Relaxed point defects in ZnN6 (C2)

Each is one defect in a periodic cell, named by the atoms that it adds and removes. Nearby atoms may have rearranged, and its site needn't be the most stable one. Unless it was free, the lattice is the bulk crystal's, which may come from another functional.

One Zn vacancy (N60Zn9, charge -2), loosely relaxed in r2SCAN:
69
Lattice="-7.8713 0 -6.1227 5.4828 -8.4529 -0.1814 -8.5772 -2.8176 6.6668" pbc="T T T"
N -5.212 -4.368 -5.305
N -5.396 -4.471 -4.103
N -4.356 -1.718 -4.11
N -4.277 -7.307 -4.041
N -2.083 -4.536 -3.164
N -7.829 -1.7 -3.186
N -0.182 -7.519 -3.08
N -7.699 -7.537 -2.952
N -3.687 -7.317 -2.99
N -9.355 -4.648 -2.996
N -5.54 -4.524 -2.964
N -3.932 -1.786 -3.018
N -11.354 -2.021 -2.768
N -3.163 -7.258 -1.959
N -2.322 -4.514 -2.041
N -7.901 -1.81 -2.029
N -8.913 -4.69 -1.907
N -3.514 -1.753 -1.921
N -7.896 -7.468 -1.824
N 2.85 -7.311 -0.868
N -2.593 -4.462 -0.855
N -8.051 -1.859 -0.845
N -8.13 -7.354 -0.629
N -13.726 -4.503 -0.482
Zn 1.781 -5.627 -0.433
Zn -3.675 -2.841 -0.276
Zn -9.221 -5.606 -0.209
N -0.051 -3.203 -0.156
N -0.1 -2.06 -0.125
N -0.139 -0.837 -0.112
N 0.02 -8.817 0.018
N 0.015 -7.673 0.001
N -0.003 -6.447 -0.013
Zn -14.827 -2.843 0.022
N -5.776 -9.7 0.124
N -5.425 -4.89 0.244
N -5.404 -3.661 0.249
N -11.014 -8.814 0.337
N -10.983 -7.671 0.349
N -5.462 -6.034 0.253
N -10.991 -3.588 0.336
N -11.157 -2.43 0.335
N -10.941 -6.448 0.365
Zn -1.878 -5.795 0.438
Zn 3.731 -8.446 0.565
Zn -7.216 -2.806 0.555
Zn -7.294 -8.633 0.654
Zn -12.597 -5.464 0.844
N -8.227 -4.536 1.139
N -2.878 -1.667 1.091
N -8.556 -10.172 1.236
N -2.779 -7.327 1.19
N -1.885 -4.516 2.031
N -7.399 -7.537 2.304
N -8.46 -4.633 2.33
N -3.196 -1.854 2.257
N -7.375 -1.839 2.284
N -8.685 -10.283 2.443
N -3.054 -7.399 2.356
N -1.549 -10.308 3.22
N -5.357 -4.705 3.334
N -7.019 -7.554 3.414
N -5.275 -10.448 3.495
N -3.344 -7.535 3.476
N -8.652 -4.697 3.462
N -1.204 -10.218 4.344
N -6.64 -7.457 4.521
N -5.588 -4.612 4.454
N -5.486 -10.296 4.615

One Zn vacancy (N60Zn9, charge -1, atomic moments summing to 0.7 μB), loosely relaxed in r2SCAN:
69
Lattice="-7.8713 0 -6.1227 5.4828 -8.4529 -0.1814 -8.5772 -2.8176 6.6668" pbc="T T T"
N -5.195 -4.38 -5.308
N -5.389 -4.477 -4.106
N -4.355 -1.715 -4.119
N -4.26 -7.389 -3.993
N -2.094 -4.547 -3.166
N -7.866 -1.747 -3.181
N -0.189 -7.526 -3.098
N -7.681 -7.538 -2.96
N -3.66 -7.401 -2.954
N -9.357 -4.65 -2.95
N -5.541 -4.523 -2.968
N -3.928 -1.775 -3.027
N -11.365 -2.032 -2.767
N -2.334 -4.524 -2.043
N -7.953 -1.854 -2.027
N -3.115 -7.349 -1.93
N -8.929 -4.675 -1.857
N -3.507 -1.733 -1.932
N -7.876 -7.461 -1.832
N 2.852 -7.308 -0.865
N -2.612 -4.469 -0.856
N -8.124 -1.92 -0.845
N -8.109 -7.346 -0.637
Zn 1.786 -5.617 -0.457
N -13.712 -4.492 -0.495
Zn -3.689 -2.825 -0.303
Zn -9.202 -5.641 -0.157
N -0.037 -3.21 -0.098
N -0.08 -2.065 -0.079
N -0.112 -0.842 -0.071
N -0.013 -8.817 -0.021
N -0.003 -7.672 -0.02
N 0.002 -6.446 -0.015
Zn -14.804 -2.842 0.016
N -5.731 -9.669 0.132
N -5.439 -6.016 0.208
N -5.433 -4.872 0.208
N -5.43 -3.643 0.215
N -11.136 -2.403 0.347
N -11.027 -8.823 0.356
N -10.989 -7.679 0.357
N -10.944 -6.457 0.356
Zn -1.811 -5.72 0.447
N -10.991 -3.563 0.35
Zn 3.712 -8.468 0.52
Zn -7.278 -8.623 0.646
Zn -7.223 -2.825 0.611
Zn -12.591 -5.454 0.837
N -2.81 -7.285 1.147
N -2.895 -1.666 1.091
N -8.535 -10.159 1.221
N -8.235 -4.528 1.162
N -1.891 -4.528 2.075
N -7.394 -7.518 2.294
N -3.086 -7.392 2.311
N -3.211 -1.856 2.259
N -7.383 -1.785 2.264
N -8.676 -10.278 2.426
N -8.468 -4.625 2.355
N -1.573 -10.276 3.207
N -5.35 -4.712 3.321
N -7.01 -7.54 3.403
N -3.376 -7.55 3.427
N -5.242 -10.414 3.5
N -8.663 -4.696 3.485
N -1.25 -10.194 4.335
N -5.578 -4.609 4.441
N -6.624 -7.447 4.508
N -5.466 -10.28 4.618

One Zn vacancy (N60Zn9, charge +1, atomic moments summing to 2.2 μB), loosely relaxed in r2SCAN:
69
Lattice="-7.8713 0 -6.1227 5.4828 -8.4529 -0.1814 -8.5772 -2.8176 6.6668" pbc="T T T"
N -5.287 -4.492 -5.253
N -4.281 -1.733 -4.17
N -5.571 -4.554 -4.064
N -4.119 -7.435 -3.941
N -2.182 -4.567 -3.183
N -7.527 -1.864 -3.178
N -0.209 -7.575 -3.142
N -3.905 -1.775 -3.058
N -7.542 -7.512 -2.943
N -3.548 -7.493 -2.892
N -9.395 -4.641 -2.942
N -5.817 -4.589 -2.943
N -11.452 -2.005 -2.777
N -2.397 -4.509 -2.057
N -7.809 -1.987 -2.058
N -3.007 -7.483 -1.859
N -3.528 -1.702 -1.948
N -7.809 -7.437 -1.83
N -9.042 -4.7 -1.826
N 2.869 -7.32 -0.865
N -2.653 -4.421 -0.865
N -8.183 -2.095 -0.921
N -8.12 -7.334 -0.65
Zn 1.715 -5.683 -0.465
N -13.542 -4.45 -0.464
Zn -3.739 -2.769 -0.31
N -0.162 -8.858 -0.12
N -0.119 -7.715 -0.086
N -0.074 -6.49 -0.051
Zn -9.233 -5.707 -0.123
N -0.012 -3.215 -0.1
N -0.029 -2.071 -0.056
N -5.721 -9.456 0.001
Zn -14.742 -2.845 0.001
N -0.037 -0.846 -0.015
N -5.432 -6.013 0.152
N -5.447 -4.869 0.185
N -5.458 -3.64 0.219
N -11.053 -2.186 0.245
N -11.003 -6.504 0.348
N -10.885 -3.34 0.258
N -11.012 -8.873 0.444
N -11.004 -7.729 0.398
Zn -1.791 -5.608 0.412
Zn 3.743 -8.488 0.485
Zn -7.341 -8.51 0.716
Zn -7.227 -2.85 0.653
Zn -12.748 -5.677 0.889
N -2.922 -1.622 1.099
N -8.423 -10.149 1.197
N -2.754 -7.182 1.218
N -8.386 -4.476 1.172
N -1.859 -4.481 2.064
N -7.412 -1.755 2.249
N -7.406 -7.432 2.339
N -3.141 -7.381 2.333
N -3.266 -1.815 2.26
N -8.621 -10.289 2.394
N -8.587 -4.585 2.375
N -1.588 -10.274 3.188
N -5.219 -4.735 3.349
N -3.511 -7.624 3.411
N -7.013 -7.496 3.444
N -5.078 -10.294 3.521
N -8.755 -4.659 3.507
N -1.251 -10.216 4.312
N -6.616 -7.445 4.547
N -5.433 -4.607 4.468
N -5.371 -10.23 4.629

One N vacancy (N59Zn10, charge +1), loosely relaxed in r2SCAN:
69
Lattice="-7.8713 0 -6.1227 5.4828 -8.4529 -0.1814 -8.5772 -2.8176 6.6668" pbc="T T T"
N -5.268 -4.503 -5.289
N -4.259 -7.328 -4.144
N -5.549 -4.613 -4.102
N -4.166 -1.807 -4.136
N -0.16 -7.463 -3.143
N -7.87 -7.502 -3.027
N -3.894 -7.41 -3.03
N -5.789 -4.691 -2.984
N -3.821 -1.934 -3.025
N -9.448 -4.623 -2.885
N -7.613 -1.898 -2.938
N -11.012 -1.864 -2.692
N -2.031 -4.636 -2.309
N -7.971 -7.418 -1.887
N -3.525 -7.377 -1.916
N -3.415 -2 -1.92
N -9.111 -4.586 -1.767
N -7.874 -1.809 -1.825
N -2.074 -4.946 -1.246
N 2.873 -7.378 -1.021
N -8.107 -7.292 -0.68
N -8.169 -1.691 -0.644
Zn 1.877 -5.695 -0.549
N -13.599 -4.523 -0.473
N -0.002 -8.897 -0.31
Zn -3.753 -8.497 -0.317
Zn -4.263 -2.129 -0.185
N 0.058 -7.762 -0.144
Zn -9.245 -5.691 -0.121
N 0.097 -6.564 0.01
N -0.065 -3.238 0.04
Zn -14.683 -2.887 0.039
N -0.029 -2.093 0.034
N 0.015 -0.87 0.031
N -5.501 -9.283 0.206
N -5.339 -5.847 0.177
N -5.438 -4.707 0.182
N -5.606 -3.494 0.202
N -10.972 -8.897 0.378
Zn 3.8 -8.448 0.368
N -10.983 -7.751 0.375
N -10.991 -6.525 0.374
N -10.99 -3.201 0.356
N -10.987 -2.058 0.371
Zn -7.277 -8.499 0.65
Zn -1.617 -5.835 0.722
Zn -7.45 -2.886 0.741
Zn -12.748 -5.685 0.854
N -2.842 -7.36 1.048
N -2.899 -1.557 1.092
N -8.333 -10.163 1.193
N -8.424 -4.548 1.25
N -1.92 -4.54 2.11
N -3.18 -7.453 2.226
N -7.472 -7.421 2.298
N -7.491 -1.753 2.348
N -3.042 -1.721 2.298
N -8.554 -10.242 2.391
N -8.634 -4.693 2.447
N -5.21 -10.464 3.341
N -1.588 -10.277 3.262
N -3.482 -7.54 3.326
N -5.291 -4.673 3.325
N -7.062 -7.474 3.398
N -8.809 -4.812 3.573
N -1.161 -10.234 4.355
N -5.438 -10.339 4.457
N -6.662 -7.413 4.5
N -5.487 -4.616 4.453

One N vacancy (N59Zn10, charge -1), loosely relaxed in r2SCAN:
69
Lattice="-7.8713 0 -6.1227 5.4828 -8.4529 -0.1814 -8.5772 -2.8176 6.6668" pbc="T T T"
N -5.369 -4.462 -5.26
N -4.287 -7.37 -4.151
N -5.585 -4.62 -4.065
N -4.187 -1.913 -3.947
N -2.419 -4.798 -3.607
N -0.127 -7.659 -3.135
N -3.969 -7.445 -3.021
N -7.825 -1.759 -2.965
N -7.467 -7.643 -2.869
N -8.975 -4.725 -2.866
N -5.759 -4.741 -2.938
N -3.741 -2.056 -2.861
N -1.713 -4.948 -2.763
N -11.213 -1.933 -2.686
N -3.632 -7.388 -1.899
N -7.806 -7.496 -1.784
N -3.307 -2.105 -1.774
N -7.991 -1.714 -1.83
N -9.098 -4.458 -1.716
N 2.696 -7.311 -0.943
N -8.178 -7.349 -0.626
N -8.19 -1.64 -0.628
Zn 1.593 -5.6 -0.481
N -13.63 -4.469 -0.356
N -0.119 -3.151 -0.356
N -0.221 -6.352 -0.264
Zn -3.756 -8.423 -0.215
N -0.207 -7.569 -0.169
Zn -9.239 -5.654 -0.186
N -0.115 -2.015 -0.215
N -0.2 -8.716 -0.089
Zn -3.315 -3.386 -0.141
N -0.126 -0.794 -0.077
Zn -14.794 -2.814 0.043
N -11.078 -8.801 0.11
N -11.059 -7.659 0.201
N -5.604 -6.103 0.233
N -5.581 -4.953 0.208
N -5.482 -3.738 0.169
N -5.513 -9.26 0.288
N -11.029 -6.44 0.311
Zn -1.998 -5.31 0.336
Zn 3.558 -8.54 0.368
N -10.996 -3.178 0.511
N -10.993 -2.034 0.488
Zn -7.192 -2.829 0.61
Zn -7.286 -8.463 0.742
N -2.854 -7.21 1.034
Zn -12.759 -5.652 0.991
N -2.923 -1.732 1.111
N -8.405 -10.129 1.207
N -8.35 -4.48 1.164
N -0.941 -4.91 2.119
N -2.9 -7.31 2.243
N -7.406 -1.776 2.288
N -3.134 -1.829 2.309
N -8.568 -10.322 2.404
N -7.525 -7.403 2.389
N -8.569 -4.553 2.359
N -1.545 -10.288 3.217
N -5.379 -10.326 3.417
N -2.91 -7.336 3.395
N -7.035 -7.443 3.458
N -5.247 -4.692 3.463
N -8.749 -4.59 3.494
N -1.162 -10.244 4.326
N -5.615 -10.245 4.539
N -6.549 -7.396 4.526
N -5.48 -4.596 4.582

One interstitial Zn atom (N60Zn11, charge +2), loosely relaxed in r2SCAN:
71
Lattice="-7.8713 0 -6.1227 5.4828 -8.4529 -0.1814 -8.5772 -2.8176 6.6668" pbc="T T T"
N -5.388 -4.487 -5.171
N -4.352 -7.266 -4.189
N -4.25 -1.813 -4.174
N -5.582 -4.577 -3.966
N -1.911 -4.798 -3.188
N -0.437 -7.781 -3.108
N -4.04 -7.356 -3.061
N -7.76 -2.015 -3.066
N -3.763 -1.815 -3.109
N -9.402 -4.721 -2.899
N -7.653 -7.441 -2.824
N -5.737 -4.63 -2.833
N -11.189 -1.953 -2.809
N -2.201 -4.681 -2.085
N -3.276 -1.694 -2.046
N -3.736 -7.323 -1.927
N -7.869 -1.827 -1.943
N -8.973 -4.739 -1.801
N -7.723 -7.461 -1.682
N 2.857 -7.263 -0.992
N -2.528 -4.539 -0.913
N -8.023 -1.63 -0.74
N -7.86 -7.477 -0.465
Zn -3.742 -8.538 -0.405
Zn 1.762 -5.709 -0.361
Zn -3.258 -2.757 -0.429
Zn -9.845 -5.063 -0.112
N -0.046 -6.511 0.05
N -0.062 -3.225 -0.014
Zn -14.754 -2.946 -0.029
N -0.054 -2.08 -0.002
N -0.032 -0.856 0.004
N -5.444 -9.513 0.116
N 0.012 -7.712 0.124
N -5.181 -3.302 0.116
N 0.116 -8.856 0.194
N -5.435 -5.641 0.17
N -5.334 -4.484 0.151
N -10.944 -3.412 0.215
N -10.895 -2.265 0.248
N -10.838 -8.8 0.281
Zn 3.78 -8.391 0.348
N -10.969 -7.663 0.275
N -11.151 -6.454 0.274
Zn -1.87 -5.74 0.5
Zn -6.61 -1.991 0.558
Zn -7.305 -8.989 0.694
Zn -7.186 -6.189 0.893
Zn -12.917 -5.735 0.878
N -2.939 -7.386 0.994
N -2.721 -1.622 1.048
N -8.387 -10.458 1.279
N -8.43 -4.738 1.275
N -1.908 -4.622 2.121
N -7.149 -7.64 2.224
N -3.245 -7.482 2.179
N -3.037 -1.807 2.21
N -7.365 -1.791 2.318
N -8.72 -10.524 2.455
N -8.688 -4.526 2.46
N -1.473 -10.273 3.238
N -5.659 -4.937 3.234
N -5.421 -10.246 3.33
N -3.514 -7.553 3.29
N -7.003 -7.615 3.405
N -8.9 -4.282 3.556
N -1.11 -10.237 4.352
N -5.725 -4.796 4.373
N -5.553 -10.176 4.466
N -6.86 -7.532 4.547
N -5.823 -4.607 5.572

One interstitial Zn atom (N60Zn11, charge -2), loosely relaxed in r2SCAN:
71
Lattice="-7.8713 0 -6.1227 5.4828 -8.4529 -0.1814 -8.5772 -2.8176 6.6668" pbc="T T T"
N -5.209 -4.435 -5.316
N -5.051 -7.319 -4.227
N -4.244 -1.749 -4.159
N -5.533 -4.489 -4.14
Zn -2.2 -8.179 -3.785
N -2.374 -4.742 -3.273
N -0.415 -7.724 -3.23
N -3.87 -1.814 -3.052
N -8.015 -7.529 -2.975
N -4.786 -7.395 -3.023
N -9.463 -4.701 -2.968
N -5.822 -4.518 -3.03
N -7.537 -2.071 -2.895
N -11.356 -1.982 -2.78
N -3.69 -7.863 -2.492
N -2.5 -4.663 -2.135
N -9.114 -4.607 -1.853
N -3.491 -1.766 -1.941
N -8.006 -7.408 -1.834
N -7.741 -1.982 -1.76
N 2.932 -7.42 -1.025
N -2.656 -4.556 -0.929
Zn -3.748 -8.414 -0.669
N -8.029 -7.232 -0.624
N -8.016 -1.79 -0.594
Zn 1.945 -5.763 -0.508
N -13.662 -4.362 -0.357
Zn -3.633 -2.839 -0.317
N -0.101 -2.142 -0.262
N -0.148 -0.93 -0.314
Zn -9.164 -5.606 -0.157
N -0.054 -3.295 -0.215
N 0.109 -6.489 -0.064
N 0.105 -8.855 0.041
N 0.104 -7.713 -0.008
N -5.36 -6.002 0.032
N -5.403 -4.861 0.115
N -5.365 -9.26 0.156
N -5.419 -3.636 0.185
N -11.033 -8.747 0.281
N -10.991 -7.603 0.284
N -10.959 -6.374 0.296
Zn -1.653 -5.692 0.355
N -10.887 -3.174 0.386
N -10.861 -2.026 0.36
Zn -14.825 -2.693 0.503
Zn 3.811 -8.411 0.563
Zn -7.164 -8.472 0.734
N -2.78 -7.361 0.758
Zn -12.728 -5.59 0.836
Zn -7.146 -2.846 0.854
N -2.783 -1.789 1.09
N -8.285 -4.506 1.215
N -8.217 -9.953 1.372
N -3.129 -7.457 1.924
N -1.953 -4.684 2.037
N -3.166 -1.908 2.241
N -6.927 -7.206 2.281
N -8.587 -4.724 2.38
N -7.314 -1.77 2.45
N -8.203 -9.965 2.679
N -3.436 -7.525 3.029
N -4.911 -10.543 3.413
N -1.547 -10.257 3.414
N -6.664 -7.371 3.411
N -5.582 -4.448 3.411
N -8.854 -4.925 3.475
N -5.268 -10.382 4.494
N -1.272 -10.183 4.548
N -6.368 -7.42 4.549
N -5.671 -4.427 4.559

One interstitial Zn atom (N60Zn11, charge +1, atomic moments summing to 0.7 μB), loosely relaxed in r2SCAN:
71
Lattice="-7.8713 0 -6.1227 5.4828 -8.4529 -0.1814 -8.5772 -2.8176 6.6668" pbc="T T T"
N -5.433 -4.551 -5.174
N -4.293 -1.802 -4.182
N -4.314 -7.264 -4.141
N -5.681 -4.637 -3.977
N -1.692 -4.684 -3.212
N -0.419 -7.781 -3.127
N -3.76 -1.815 -3.134
N -3.931 -7.38 -3.036
N -7.826 -2.027 -3.024
N -9.431 -4.737 -2.912
N -5.884 -4.698 -2.852
N -7.724 -7.423 -2.799
N -11.194 -1.925 -2.834
N -1.991 -4.592 -2.105
N -3.223 -1.715 -2.095
N -3.546 -7.385 -1.927
N -7.932 -1.881 -1.892
N -9.047 -4.754 -1.798
N -7.812 -7.423 -1.656
N 2.866 -7.265 -0.996
N -2.329 -4.463 -0.941
N -8.067 -1.726 -0.682
N -13.733 -4.578 -0.509
Zn -3.701 -8.554 -0.356
N -7.964 -7.403 -0.442
Zn 1.692 -5.756 -0.382
Zn -3.347 -2.758 -0.432
Zn -9.944 -5.039 -0.118
N 0.028 -8.975 0.02
N -0.031 -7.827 0.025
N -0.068 -6.616 0.016
Zn -14.743 -2.876 -0.026
N -5.467 -9.462 0.11
N -4.933 -4.745 0.102
N -5.082 -3.499 0.107
N -11.053 -3.353 0.087
N 0.009 -3.16 0.058
N -0.005 -2.016 0.064
N 0.003 -0.791 0.066
N -10.965 -2.211 0.187
N -10.872 -8.778 0.318
N -11.029 -7.644 0.291
N -11.242 -6.442 0.265
N -5.4 -5.837 0.264
Zn 3.79 -8.364 0.369
Zn -1.871 -5.762 0.454
Zn -6.614 -2.389 0.522
Zn -7.3 -8.849 0.725
Zn -7.187 -5.997 0.849
Zn -13.013 -5.758 0.901
N -2.873 -7.415 1.02
N -2.701 -1.59 1.03
N -8.359 -10.37 1.27
N -8.603 -4.721 1.314
N -1.885 -4.64 2.091
N -7.194 -7.523 2.247
N -3.201 -7.491 2.197
N -3.029 -1.77 2.188
N -7.328 -1.82 2.279
N -8.695 -10.479 2.441
N -8.789 -4.479 2.502
N -1.466 -10.278 3.209
N -5.394 -10.209 3.326
N -3.492 -7.553 3.303
N -5.598 -4.877 3.28
N -7.036 -7.55 3.422
N -8.905 -4.209 3.609
N -1.118 -10.205 4.33
N -5.713 -4.753 4.417
N -5.533 -10.161 4.464
N -6.881 -7.503 4.57

One interstitial Zn atom (N60Zn11, charge -1, atomic moments summing to 0.7 μB), loosely relaxed in r2SCAN:
71
Lattice="-7.8713 0 -6.1227 5.4828 -8.4529 -0.1814 -8.5772 -2.8176 6.6668" pbc="T T T"
N -5.215 -4.435 -5.296
N -4.301 -1.726 -4.197
N -5.088 -7.328 -4.144
N -5.517 -4.472 -4.113
Zn -2.342 -8.18 -3.668
N -0.473 -7.726 -3.307
N -2.329 -4.785 -3.248
N -3.91 -1.806 -3.093
N -8.015 -7.495 -3.011
N -4.83 -7.38 -2.954
N -5.782 -4.485 -2.998
N -9.455 -4.672 -2.943
N -7.609 -1.986 -2.926
N -11.342 -1.979 -2.814
N -3.765 -7.752 -2.337
N -2.46 -4.681 -2.111
N -3.514 -1.775 -1.988
N -8.015 -7.392 -1.869
N -9.095 -4.576 -1.831
N -7.8 -1.939 -1.783
N 2.959 -7.4 -0.95
N -2.621 -4.548 -0.908
N -8.05 -7.237 -0.655
N -8.058 -1.781 -0.613
Zn -3.78 -8.402 -0.538
Zn 1.915 -5.747 -0.467
N -13.585 -4.421 -0.467
Zn -3.627 -2.836 -0.341
Zn -9.163 -5.602 -0.152
N 0.084 -6.499 -0.069
N -0.02 -3.245 -0.128
N -0.002 -2.095 -0.139
N -0.004 -0.874 -0.141
N 0.083 -8.867 0.029
N 0.082 -7.723 -0.015
N -5.377 -6.01 0.036
N -5.4 -4.868 0.102
N -5.398 -9.291 0.197
N -5.406 -3.643 0.16
Zn -14.672 -2.77 0.191
N -10.95 -8.776 0.301
N -10.944 -7.631 0.308
N -10.94 -6.404 0.319
Zn -1.665 -5.69 0.412
N -10.885 -3.205 0.421
N -10.88 -2.058 0.398
Zn 3.826 -8.393 0.606
Zn -7.178 -8.462 0.665
N -2.788 -7.356 0.842
Zn -12.709 -5.618 0.826
Zn -7.139 -2.862 0.782
N -2.774 -1.756 1.054
N -8.252 -10.011 1.226
N -8.262 -4.509 1.215
N -3.12 -7.446 2.015
N -1.954 -4.656 2.066
N -3.152 -1.89 2.208
N -7.065 -7.299 2.287
N -8.549 -4.692 2.389
N -7.332 -1.757 2.366
N -8.367 -10.051 2.491
N -3.405 -7.507 3.125
N -1.511 -10.244 3.309
N -5.465 -4.568 3.307
N -6.77 -7.438 3.414
N -4.935 -10.477 3.465
N -8.802 -4.859 3.495
N -1.18 -10.161 4.43
N -5.573 -4.516 4.45
N -6.456 -7.459 4.547
N -5.261 -10.348 4.559

One interstitial N atom (N61Zn10, charge +1), loosely relaxed in r2SCAN:
71
Lattice="-7.8713 0 -6.1227 5.4828 -8.4529 -0.1814 -8.5772 -2.8176 6.6668" pbc="T T T"
N -5.318 -4.421 -5.317
N -4.194 -7.217 -4.206
N -5.587 -4.555 -4.13
N -1.526 -5.561 -3.995
N 0.468 -7.941 -3.245
N -7.819 -7.504 -3.065
N -3.928 -7.352 -3.069
N -1.273 -5.913 -2.967
N -5.822 -4.66 -3.013
N -3.583 -1.885 -3.002
N -7.545 -1.786 -2.954
N -9.31 -4.558 -2.776
N -11.02 -1.768 -2.681
N -7.928 -7.428 -1.925
N -3.626 -7.351 -1.936
N -3.364 -1.735 -1.854
N -7.848 -1.722 -1.849
N -8.911 -4.53 -1.677
N -3.063 -4.345 -1.702
N 2.815 -7.284 -1.042
N -8.068 -7.314 -0.718
N -2.64 -4.718 -0.747
N -8.185 -1.63 -0.679
Zn 1.813 -5.601 -0.579
N -13.585 -4.52 -0.453
N -0.099 -8.775 -0.324
Zn -3.752 -8.446 -0.32
N -0.029 -7.639 -0.171
Zn -4.359 -1.978 -0.194
N -11.027 -8.91 -0.106
Zn -9.191 -5.729 -0.107
N -0.2 -3.211 -0.072
N -11.002 -7.774 0.032
N 0.017 -6.44 -0.025
Zn -14.734 -2.891 -0.009
N -0.124 -2.069 -0.05
N -0.047 -0.846 -0.028
N -5.656 -3.398 0.146
N -5.473 -9.286 0.208
N -10.971 -6.559 0.183
N -5.329 -5.742 0.228
N -5.462 -4.606 0.185
Zn 3.75 -8.381 0.329
N -10.941 -3.2 0.253
N -10.948 -2.058 0.32
Zn -7.268 -8.528 0.61
Zn -7.51 -2.855 0.705
Zn -1.633 -5.755 0.827
Zn -12.669 -5.717 0.823
N -8.317 -10.196 1.132
N -2.86 -7.307 1.055
N -2.969 -1.456 1.099
N -8.419 -4.539 1.255
N -2.01 -10.159 2.127
N -7.323 -7.378 2.213
N -3.257 -7.401 2.214
N -1.843 -4.478 2.241
N -8.198 -10.52 2.304
N -3.08 -1.622 2.307
N -8.654 -4.679 2.448
N -12.3 -4.785 2.512
N -1.576 -10.271 3.213
N -3.61 -7.482 3.299
N -6.999 -7.415 3.339
N -5.253 -4.628 3.346
N -5.053 -10.317 3.372
N -8.859 -4.798 3.569
N -1.121 -10.273 4.296
N -5.388 -10.212 4.462
N -6.686 -7.331 4.468
N -5.457 -4.592 4.474

One interstitial N atom (N61Zn10, charge +3), loosely relaxed in r2SCAN:
71
Lattice="-7.8713 0 -6.1227 5.4828 -8.4529 -0.1814 -8.5772 -2.8176 6.6668" pbc="T T T"
N -5.213 -4.572 -5.109
N -4.252 -7.469 -4.196
N -4.46 -1.573 -4.135
N -5.407 -4.737 -3.907
N -0.386 -7.591 -3.388
N -2.226 -4.648 -3.286
N -3.738 -7.514 -3.141
N -7.474 -2.171 -3.066
N -4.029 -1.727 -3.047
N -9.407 -4.764 -2.917
N -5.579 -4.897 -2.788
N -11.278 -1.997 -2.722
N -7.881 -7.825 -2.527
N -2.401 -4.588 -2.153
N -3.209 -7.45 -2.093
N -7.76 -2.038 -1.967
N -3.587 -1.756 -1.964
N -9.07 -4.9 -1.791
N -8.098 -8.132 -1.456
N 3.035 -7.36 -0.983
N -2.615 -4.512 -0.951
N -8.097 -1.895 -0.793
Zn -3.277 -8.533 -0.472
N -13.671 -4.473 -0.486
Zn -3.658 -2.909 -0.363
Zn 1.923 -5.817 -0.342
N -8.028 -8.122 -0.16
Zn -15.036 -3.072 -0.213
N -0.073 -8.919 -0.065
Zn -9.807 -4.377 -0.124
N -10.368 -8.265 -0.022
N 0.015 -7.775 -0.05
N 0.096 -6.553 -0.036
N -5.571 -6.095 0.044
N -0.032 -3.474 0.025
N -0.095 -2.332 0.035
N -0.14 -1.109 0.046
N -5.525 -4.947 0.137
N -5.394 -10.276 0.194
N -10.725 -7.137 0.24
N -5.45 -3.752 0.183
N -5.142 -9.111 0.263
N -11.153 -6.067 0.344
N -11.097 -2.955 0.276
Zn 3.629 -8.672 0.356
Zn -1.627 -5.609 0.363
N -9.085 -8.558 0.617
Zn -7.155 -2.836 0.658
N -9.037 -9.954 0.927
Zn -6.302 -7.673 0.92
N -2.737 -7.25 0.899
Zn -13.232 -5.606 1.031
N -2.98 -1.781 1.082
N -8.39 -4.409 1.207
N -2.031 -10.101 1.988
N -3.113 -7.337 2.058
N -1.81 -4.612 2.085
N -9.017 -10.101 2.193
N -3.212 -1.908 2.273
N -8.552 -4.556 2.417
N -7.195 -7.406 2.568
N -1.86 -10.237 3.137
N -3.458 -7.388 3.152
N -5.237 -10.37 3.34
N -5.101 -4.77 3.39
N -8.65 -4.704 3.548
N -6.791 -7.421 3.678
N -1.689 -10.243 4.299
N -5.381 -10.289 4.475
N -5.432 -4.641 4.478
N -6.457 -7.366 4.794

One interstitial N atom (N61Zn10, charge -1), loosely relaxed in r2SCAN:
71
Lattice="-7.8713 0 -6.1227 5.4828 -8.4529 -0.1814 -8.5772 -2.8176 6.6668" pbc="T T T"
N -5.195 -4.448 -5.256
N -4.595 -7.414 -4.131
N -5.428 -4.538 -4.063
N -4.393 -1.715 -4.117
N -2.237 -4.662 -3.155
N -0.103 -7.456 -3.084
N -4.106 -7.415 -3.065
N -3.935 -1.778 -3.039
N -7.773 -7.4 -2.927
N -5.618 -4.593 -2.931
N -7.617 -1.862 -2.95
N -9.418 -4.597 -2.836
N -11.044 -1.776 -2.768
N -3.615 -7.334 -1.997
N -2.427 -4.585 -2.025
N -3.472 -1.741 -1.959
N -7.918 -7.343 -1.789
N -8.971 -4.527 -1.752
N -7.828 -1.746 -1.828
N 2.758 -7.302 -1.028
N -2.659 -4.478 -0.831
N -8.106 -7.242 -0.588
N -8.076 -1.605 -0.639
Zn 1.762 -5.599 -0.457
Zn -3.71 -8.414 -0.358
N -13.667 -4.376 -0.41
Zn -3.671 -2.777 -0.298
Zn -9.255 -5.577 -0.074
N -0.017 -2.378 0.046
N -0.021 -1.176 0.026
N 0.041 -8.827 0.059
N 0.028 -7.682 0.058
N -11.081 -7.571 0.13
N 0.023 -6.46 0.054
N -0.012 -3.534 0.07
Zn -14.876 -2.731 0.148
N -5.454 -9.225 0.182
N -5.47 -5.932 0.215
N -5.459 -4.787 0.21
N -5.446 -3.561 0.202
Zn 3.896 -8.372 0.292
N -10.974 -6.323 0.412
N -10.929 -3.142 0.386
N -10.931 -1.997 0.374
N -10.951 -9.877 0.491
Zn -1.7 -5.571 0.522
N -10.918 -8.671 0.628
Zn -7.222 -8.438 0.712
Zn -7.196 -2.748 0.734
Zn -12.699 -5.555 0.863
N -2.83 -7.25 0.976
N -2.793 -1.619 1.024
N -8.286 -4.406 1.219
N -8.177 -10.147 1.271
N -1.903 -10.111 2.186
N -3.126 -7.36 2.156
N -2.002 -4.575 2.203
N -3.008 -1.723 2.218
N -7.396 -7.344 2.351
N -8.52 -4.535 2.411
N -8.44 -10.208 2.459
N -5.374 -10.265 3.317
N -1.469 -10.183 3.281
N -3.381 -7.437 3.272
N -5.385 -4.529 3.385
N -6.997 -7.401 3.455
N -8.723 -4.646 3.536
N -5.582 -10.196 4.446
N -1.039 -10.168 4.371
N -5.571 -4.47 4.52
N -6.597 -7.348 4.557
